Relaxed structures: amorphous Ge78Ta22 oxide

A learned potential made each cell by melting and quenching, and DFT then relaxed it at 0 K.

A cell of the glass, with its volume free (Ge25O70Ta8), relaxed in r2SCAN+rVV10:
103
Lattice="12.254 0 0 0 12.254 0 0 0 12.254" pbc="T T T"
Ge 6.985 5.175 0.153
O 11.256 6.812 0.385
O 0.304 11.21 0.528
O 7.127 3.481 0.552
O 9.903 10.453 0.58
O 8.594 5.553 0.811
O 6.486 8.9 0.757
O 5.712 6.049 0.959
Ge 9.609 7.074 1
Ta 6.509 11.085 0.997
Ge 11.026 1.716 1.134
Ge 6.024 2.234 1.095
O 6.861 0.729 1.231
O 0.475 1.606 1.345
O 10.259 3.244 1.419
Ta 1.642 0.025 1.481
Ge 5.72 7.651 1.688
O 2.36 10.524 1.926
O 4.044 8.116 1.958
O 9.17 8.272 2.209
Ge 9.353 9.989 2.191
O 10.248 0.677 2.331
O 5.151 10.753 2.321
O 7.867 10.812 2.383
O 10.23 6.043 2.529
Ge 3.761 9.746 2.539
O 5.184 2.619 2.58
Ta 9.37 4.459 2.566
O 2.716 0.954 2.815
O 7.566 4.608 3.136
O 6.478 7.24 3.24
O 10.54 10.375 3.423
O 0.527 12.115 3.454
Ge 11.025 12.035 3.626
Ge 1.848 0.824 4.319
Ge 5.425 2.713 4.281
O 9.991 3.919 4.297
O 3.618 9.556 4.28
Ta 6.718 5.83 4.469
O 5.465 4.401 4.744
O 6.909 1.924 4.847
O 1.112 2.303 4.907
O 10.647 0.33 5.214
O 4.112 1.911 5.179
O 8.383 5.752 5.399
O 2.539 11.913 5.366
O 5.85 6.761 5.861
Ta 3.542 10.319 5.962
Ta 9.528 4.364 6.096
Ge 0.431 2.606 6.502
O 10.876 2.844 6.512
Ge 7.267 1.959 6.571
O 3.199 6.186 6.598
O 4.717 11.657 6.72
Ge 4.325 1.12 6.763
O 4.465 8.877 6.848
O 1.939 9.795 6.797
O 8.562 0.877 6.938
O 8.095 3.488 6.905
Ge 4.633 7.146 7.024
Ta 10.462 0.694 7.091
O 0.19 1.029 7.249
O 1.236 3.993 7.189
O 0.574 6.777 7.231
O 10.421 5.45 7.309
O 5.774 1.865 7.475
Ge 1.853 5.602 7.544
O 2.772 1.432 7.554
O 10.502 11.123 7.665
O 10.247 8.167 7.868
Ge 11.284 6.778 8.046
O 5.216 6.477 8.521
Ge 1.77 9.641 8.517
O 0.163 9.129 8.792
O 10.397 1.361 8.934
Ta 10.561 9.733 8.925
Ge 2.252 0.681 9.087
O 2.876 8.429 9.113
O 2.042 11.204 9.233
O 2.233 5.614 9.262
O 3.808 0.966 9.839
O 11.415 6.392 9.758
O 8.93 9.628 9.77
O 0.884 1.385 9.972
Ge 11.455 0.912 10.213
Ge 5.697 6.85 10.152
Ge 2.659 7.049 10.193
O 6.517 8.378 10.168
O 11.24 11.356 10.29
O 6.728 5.524 10.71
O 4.165 6.878 11.045
O 11.293 9.001 10.952
Ge 11.916 7.33 11.143
Ge 7.837 9.043 11.129
O 1.392 7.391 11.348
Ge 4.191 0.675 11.506
O 10.684 1.335 11.71
O 7.571 10.66 11.718
O 8.845 7.765 11.758
Ge 11.306 10.52 11.885
O 5.099 11.545 11.932
O 4.82 2.193 12.089
O 2.623 0.464 12.251

A cell of the glass, with its volume free (Ge26O67Ta6), relaxed in r2SCAN+rVV10:
99
Lattice="11.4434 0 0 0 11.4434 0 0 0 11.4434" pbc="T T T"
O 10.259 7.396 0.025
O 8.34 1.831 0.112
O 0.873 5.5 0.058
Ge 2.356 9.113 0.202
O 10.866 1.035 0.322
O 6.707 4.077 0.603
Ge 5.43 9.508 0.73
Ge 0.234 6.868 0.95
O 10.733 3.514 1.142
O 1.518 7.976 1.181
O 3.756 9.409 1.176
O 10.792 9.885 1.349
O 5.949 11.104 1.261
O 6.46 8.275 1.414
Ta 9.632 2.025 1.471
O 8.627 5.651 1.479
O 5.464 2.285 2.266
Ge 6.705 3.538 2.319
O 8.325 2.909 2.585
O 11.136 6.567 2.611
O 9.089 8.219 2.602
Ge 5.656 0.612 2.739
O 10 0.673 2.835
O 7.975 10.284 2.754
Ge 9.247 6.466 2.876
Ge 7.298 8.595 2.919
Ta 9.824 10.247 2.891
O 1.386 4.522 3.056
O 1.891 1.59 3.343
O 4.222 11.357 3.453
O 6.167 4.581 3.645
O 7.539 6.886 3.733
O 6.899 0.74 3.995
O 6.015 9.073 4.013
O 1.687 10.297 3.988
Ge 1.677 3.145 4.09
O 9.684 5.303 4.08
Ge 2.711 0.279 4.208
Ta 0.183 5.408 4.398
O 10.501 9.513 4.501
Ge 6.749 5.731 4.841
O 1.69 6.593 4.771
O 0.221 3.571 5.029
O 2.892 3.52 5.288
Ge 0.552 9.926 5.295
O 3.772 8.765 5.452
O 5.145 2.177 5.589
Ge 6.448 1.067 5.659
O 5.561 6.76 5.748
O 2.87 0.733 5.9
Ge 2.471 7.664 5.894
Ta 5.651 9.104 5.853
O 7.813 5.129 6.064
O 0.296 11.438 6.123
O 10.943 5.832 6.2
O 7.498 8.579 6.232
O 5.882 10.929 6.232
O 1.13 8.707 6.401
O 7.786 1.779 6.51
Ta 3.837 2.902 6.799
O 5.034 4.427 6.828
Ge 9.385 5.398 6.857
Ge 1.602 0.388 7.276
Ge 4.776 6.077 7.277
O 3.154 6.764 7.262
O 9.78 9.832 7.418
O 1.932 2.12 7.621
O 9.557 3.812 7.613
Ge 8.617 8.514 7.575
O 5.099 8.836 7.811
O 9.102 6.844 7.88
O 2.727 10.563 7.92
Ge 8.468 2.479 7.969
O 4.625 1.645 8.131
O 3.154 4.074 8.411
Ge 10.248 11.101 8.581
O 0.461 0.206 8.674
O 9.23 1.078 8.692
O 5.69 6.419 8.73
O 7.666 8.878 9.004
Ta 3.876 9.623 8.995
Ge 2.004 3.021 9.181
O 7.352 3.144 9.179
Ge 6.535 7.692 9.601
O 0.399 3.336 9.748
Ge 4.357 1.375 9.822
O 2.76 8.499 10.027
O 10.164 10.247 10.129
O 4.387 11.066 10.071
O 2.792 1.975 10.355
O 9.629 4.852 10.42
O 5.425 8.816 10.478
O 7.403 6.672 10.699
O 5.579 1.858 10.916
Ge 7.027 2.797 10.863
Ge 11.17 4.259 11.046
Ge 8.935 6.221 11.292
O 1.517 10.594 11.281
Ge 11.233 10.848 11.369

A cell of the glass, with its volume free (Ge25O70Ta8), relaxed in r2SCAN+rVV10:
103
Lattice="11.8327 0 0 0 11.8327 0 0 0 11.8327" pbc="T T T"
O 1.821 11.77 0.215
O 4.999 7.399 0.307
O 3.403 9.591 0.263
O 11.663 6.776 0.429
O 6.457 4.519 0.496
O 1.635 2.549 0.585
Ta 8.245 1.168 0.791
O 8.721 5.853 0.764
O 6.957 9.417 0.811
Ge 4.689 1.718 1.046
O 6.45 1.78 1.121
O 9.683 8.52 1.123
O 9.007 11.305 1.073
Ge 0.515 3.666 1.239
Ge 10.081 6.823 1.22
Ge 2.962 11.017 1.249
Ge 5.933 8.22 1.536
Ge 8.534 9.724 1.59
O 4.355 0.11 1.724
O 3.951 3.043 1.962
O 1.396 4.981 1.961
Ta 7.267 5.254 2.052
O 6.965 7.089 2.406
O 11.297 3.14 2.546
O 8.831 1.719 2.569
O 4.767 8.815 2.685
O 2.218 10.461 2.718
O 10.619 6.288 2.813
O 1.296 7.596 2.853
O 8.597 4.409 3.028
Ge 0.511 6.041 3.032
O 11.109 9.84 3.044
Ge 9.704 3.054 3.237
O 5.818 4.677 3.175
O 7.97 10.026 3.22
Ge 4.376 3.738 3.514
Ta 0.894 9.335 3.457
O 3.276 4.805 4.4
Ge 5.021 9.036 4.394
O 4.66 2.292 4.463
O 0.562 5.424 4.664
O 4.917 10.774 4.685
Ge 7.932 9.657 4.902
O 9.92 3.052 4.968
O 6.603 8.473 5.004
O 3.698 8.204 5.141
O 7.236 2.092 5.299
O 1.005 9.092 5.335
Ge 2.02 5.173 5.59
O 9.543 9.633 5.562
Ge 5.605 2.25 5.922
Ge 8.835 2.183 6.026
O 7.372 10.921 6.043
O 9.682 0.685 6.249
Ge 2.328 8.337 6.223
Ge 5.629 11.113 6.252
O 2.135 6.641 6.578
O 5.236 0.831 6.89
O 4.9 3.516 6.87
O 1.722 3.988 6.855
Ta 9.92 10.79 7.074
O 4.941 9.823 7.22
O 8.388 3.113 7.446
O 6.127 5.831 7.521
O 11.77 10.928 7.528
O 2.252 9.31 7.664
O 8.933 5.851 8.107
O 7.185 8.318 8.141
O 9.827 9.121 8.055
Ge 5.084 4.599 8.202
Ge 7.381 6.62 8.452
O 8.832 11.514 8.501
Ge 9.121 4.161 8.62
Ge 2.036 4.34 8.558
O 3.536 5.269 8.625
Ge 5.72 9.171 8.628
Ta 1.151 10.293 8.901
O 10.656 3.464 9.064
O 0.898 5.487 9.29
O 2.096 11.751 9.433
O 2.148 2.89 9.483
O 4.506 8.232 9.466
O 6.215 10.547 9.555
O 5.684 3.876 9.677
Ge 10.144 9.098 9.76
Ge 7.871 11.021 9.879
O 10.824 7.51 9.957
O 1.649 8.517 10.086
O 11.483 10.192 10.079
O 8.363 3.985 10.193
O 6.95 6.415 10.158
O 0.052 1.491 10.536
Ta 0.686 6.85 10.565
O 8.705 9.62 10.598
Ge 10.795 2.817 10.711
Ge 6.859 4.728 10.662
Ta 1.997 1.473 10.843
O 7.634 0.547 10.89
Ta 3.546 8.047 11.089
O 3.897 1.681 11.319
O 2.444 6.568 11.419
O 11.417 4.187 11.653
O 9.516 2.266 11.797

A cell of the glass, with its volume free (Ge25O65Ta6), relaxed in r2SCAN+rVV10:
96
Lattice="11.5969 0 0 0 11.5969 0 0 0 11.5969" pbc="T T T"
O 5.562 1.646 0.354
O 0.377 5.596 0.391
O 8.202 3.009 0.531
O 9.287 8.429 0.474
O 3.02 6.019 0.564
Ge 4.031 0.931 0.877
Ta 8.543 10.11 1.102
Ge 7.084 1.838 1.202
O 6.768 9.466 1.161
O 7.898 0.304 1.282
O 4.221 8.317 1.478
Ge 2.737 3.463 1.588
O 4.413 4.03 1.84
O 4.265 11.046 1.763
O 2.94 1.761 1.98
Ge 3.141 7.025 1.961
Ge 0.572 5.692 2.121
Ge 5.704 8.687 2.342
O 1.462 7.208 2.495
O 1.616 4.331 2.624
O 10.563 5.523 2.697
O 6.727 2.323 2.822
O 6.845 7.494 2.928
O 9.139 10.013 2.911
Ge 4.644 4.774 3.383
O 4.027 6.414 3.374
Ge 4.143 10.971 3.514
O 8.884 3.803 3.847
O 5.181 9.574 3.783
O 6.303 4.869 3.889
O 4.964 0.762 4.138
O 2.461 10.948 4.051
Ge 7.834 2.519 4.159
Ge 10.078 5.107 4.344
Ge 7.069 6.401 4.27
O 8.604 0.897 4.385
O 11.218 11.557 4.449
O 3.68 3.806 4.471
Ta 9.448 10.845 4.585
O 8.721 6.272 4.714
O 11.139 3.774 4.987
O 11.23 6.348 5.151
Ta 1.03 10.475 5.195
O 10.934 9.285 5.269
O 6.702 2.659 5.516
O 1.844 8.776 5.612
Ge 5.455 1.446 5.654
O 6.179 7.03 5.678
O 8.509 10.149 6.031
Ge 10.826 7.678 6.139
Ge 3.395 3.608 6.159
O 3.962 1.97 6.432
O 4.115 10.009 6.444
Ge 0.117 3.764 6.606
O 6.232 0.276 6.686
O 1.857 4.09 6.765
O 1.13 11.305 6.839
Ge 3.001 8.734 6.92
O 4.641 4.587 7.016
Ge 5.242 6.353 6.951
O 9.243 7.738 6.952
O 3.711 7.153 7.081
O 11.436 2.142 7.263
O 10.625 4.853 7.464
O 0.291 7.646 7.524
Ge 5.355 10.63 7.51
Ta 8.37 9.144 7.809
O 6.469 9.334 7.833
Ge 0.826 0.977 8.078
O 6.1 5.968 8.413
O 9.543 10.479 8.449
O 2.367 1.613 8.497
O 2.31 9.231 8.45
O 4.855 2.49 9.031
Ge 0.953 8.238 9.016
O 4.657 11.246 8.973
Ta 5.143 4.369 9.134
Ge 10.569 4.936 9.215
Ge 3.799 1.124 9.368
O 0.051 0.372 9.506
O 8.284 8.272 9.519
O 0.543 4.333 9.64
O 9.164 3.999 9.711
O 3.586 5.02 9.702
O 10.375 6.588 9.802
O 1.662 6.941 9.865
Ge 10.58 10.641 9.872
O 11.505 9.169 10.065
O 6.37 4.282 10.527
Ta 1.836 5.264 10.775
Ge 9.078 7.299 10.761
O 3.221 0.707 10.955
Ge 8.049 4.337 11.021
O 9.638 10.927 11.284
O 2.33 3.503 11.506
O 8.232 5.984 11.572

A cell of the glass, with its volume free (Ge25O70Ta8), relaxed in r2SCAN+rVV10:
103
Lattice="12.2596 0 0 0 12.2596 0 0 0 12.2596" pbc="T T T"
O 10.943 1.919 0.182
Ge 9.533 2.997 0.259
Ge 10.479 0.233 0.504
O 12.019 11.679 0.54
O 11.977 5.955 0.567
Ta 7.942 10.541 0.571
O 6.879 12.161 0.596
O 2.313 7.452 0.753
O 12.229 8.809 0.874
Ge 3.952 8.01 0.979
O 9.494 9.685 1.522
Ta 0.63 7.201 1.637
O 4.956 6.834 1.848
O 9 3.152 1.932
O 9.569 0.309 2.047
O 3.885 9.463 1.977
O 7.16 10.002 2.26
O 1.702 6.055 2.841
Ge 9.134 1.733 2.962
O 11.667 7.541 3.149
Ge 8.683 9.467 3.072
O 1.52 8.952 3.435
Ge 4.854 6.592 3.582
Ge 3.253 9.297 3.599
O 7.613 1.541 3.81
O 11.91 4.528 3.751
O 4.148 5.041 3.947
O 8.611 8.049 4.066
O 10.376 2.053 4.151
O 9.168 10.757 4.196
Ge 1.044 5.452 4.32
O 6.399 6.557 4.41
O 3.954 7.881 4.367
Ge 0.265 8.258 4.503
O 3.499 10.739 4.507
Ge 10.934 3.554 4.815
O 5.622 3.043 5.326
O 1.979 4.34 5.321
O 5.17 0.411 5.438
O 0.805 6.843 5.403
Ta 6.769 1.454 5.489
O 9.668 4.542 5.489
O 11.871 9.482 5.538
Ta 4.072 4.047 5.576
Ta 7.433 7.569 5.639
O 7.121 9.448 5.773
Ge 8.388 10.669 5.759
O 11.986 3.08 6.124
O 7.697 12.182 6.145
Ta 3.985 11.388 6.26
O 3.111 2.54 6.441
O 8.913 6.856 6.622
O 4.171 9.561 6.777
O 2.261 11.862 6.825
O 7.69 2.363 6.881
O 4.346 5.191 6.93
Ta 1.396 3.127 6.975
Ge 9.83 5.42 7.015
O 9.481 10.225 7.025
O 6.196 7.351 7.07
Ge 11.168 9.877 7.102
O 11.469 5.802 7.48
O 6.85 4.975 7.631
O 11.888 11.35 7.687
O 4.819 11.816 7.949
O 0.897 1.647 7.99
Ge 7.769 3.597 8.102
Ge 1.086 12.178 8.096
O 1.537 4.523 8.221
O 11.169 8.524 8.183
O 9.378 4.279 8.277
Ta 5.483 6.117 8.419
Ge 4.118 9.007 8.433
O 3.95 7.29 8.585
Ge 0.276 5.555 8.856
O 4.538 1.947 9.22
O 2.677 9.717 9.161
O 5.516 9.565 9.369
Ge 5.069 0.275 9.489
O 0.807 7.096 9.527
O 7.175 3.033 9.621
O 4.902 4.726 9.712
Ge 11.685 8.184 9.804
O 1.489 12.057 9.779
O 6.459 6.995 9.881
O 6.703 0.275 10.118
Ge 5.472 3.152 10.106
O 11.865 4.67 10.217
Ge 2.647 10.915 10.444
O 11.934 9.74 10.536
O 10.515 7.154 10.672
Ge 6.037 8.491 10.66
O 4.133 11.755 10.762
Ge 10.992 5.616 11.409
Ge 6.905 1.164 11.641
O 7.297 9.303 11.57
O 8.464 1.924 11.676
O 5.656 2.433 11.73
O 4.616 8.338 11.678
O 9.645 4.619 11.898
O 9.36 11.479 11.866
O 2.037 10.325 11.959
Ge 0.295 10.165 12.137

A cell of the glass, with its volume free (Ge25O65Ta6), relaxed in r2SCAN+rVV10:
96
Lattice="11.0566 0 0 0 11.0566 0 0 0 11.0566" pbc="T T T"
O 8.536 0.691 0.023
Ge 8.452 9.967 0.087
Ge 4.313 3.183 0.268
O 0.773 6.298 0.497
O 0.236 0.133 0.59
Ge 10.009 1.312 0.789
O 9.086 7.241 0.777
O 5.838 3.04 1.137
Ge 3.555 9.788 1.343
O 2.876 0.313 1.422
O 3.003 3.059 1.442
O 2.15 8.716 1.43
Ge 1.725 7.059 1.772
O 8.25 9.895 1.827
O 6.993 5.479 1.884
O 3.197 6.16 2.108
Ge 8.461 6.379 2.209
O 9.67 1.926 2.38
Ge 2.927 1.658 2.509
Ge 6.264 4.025 2.507
O 9.703 5.152 2.511
O 4.862 9.628 2.469
O 0.739 6.86 3.218
O 10.461 9.132 3.303
O 8.193 7.601 3.378
O 4.394 1.492 3.489
O 1.513 1.699 3.524
O 7.357 3.102 3.545
O 4.862 4.36 3.518
Ge 4.058 5.904 3.614
Ta 8.58 9.53 3.629
O 5.343 7.112 3.726
Ge 10.894 5.202 3.832
O 1.395 4.351 3.878
Ta 8.912 2.222 4.074
Ta 5.115 8.907 4.216
O 8.756 0.38 4.3
O 3.194 8.675 4.435
O 10.292 3.503 4.526
Ge 10.904 7.947 4.547
O 6.879 9.515 4.575
Ta 1.205 2.823 5.087
O 10.32 6.323 5.077
Ge 4.382 1.423 5.248
O 3.211 6.089 5.159
O 9.427 8.839 5.436
O 4.646 10.719 5.514
O 1.133 8.35 5.638
O 2.897 2.151 5.752
O 5.787 2.191 5.885
O 10.986 1.724 6.136
Ta 2.857 7.682 6.098
O 8.382 2.604 6.193
O 6.525 5.1 6.184
O 4.812 8.334 6.237
O 1.423 4.179 6.484
Ge 6.822 3.355 6.636
Ge 9.242 9.332 7.082
Ge 4.658 10 7.198
O 8.738 11.001 7.175
Ta 9.695 1.533 7.56
O 1.77 6.957 7.65
O 10.866 9.194 7.721
O 4.156 0.563 7.798
Ge 5.863 5.465 7.823
O 4.095 5.628 7.824
O 8.259 8.149 7.859
O 3.218 9.067 7.877
Ge 1.327 3.792 8.15
O 6.038 9.768 8.223
O 10.636 3.501 8.302
O 6.354 3.807 8.314
Ge 0.462 7.75 8.451
O 2.058 2.29 8.561
O 10.773 0.65 8.821
O 8.547 2.389 8.89
O 6.258 6.765 8.937
Ge 6.886 8.403 8.898
Ge 3.191 1.134 9.118
O 10.38 6.665 9.149
O 1.764 4.907 9.405
Ge 3.336 5.687 9.439
Ge 2.954 8.959 9.663
O 2.153 10.829 9.653
Ge 9.608 3.46 9.779
O 1.146 8.729 9.844
Ge 0.297 10.486 10.003
O 3.32 7.266 10.121
O 9.841 9.469 10.195
O 4.309 1.793 10.27
O 4.349 4.717 10.498
O 7.141 8.999 10.521
O 9.133 4.924 10.555
O 4.172 9.614 10.753
Ge 10.205 6.314 10.861
O 10.599 2.716 10.995
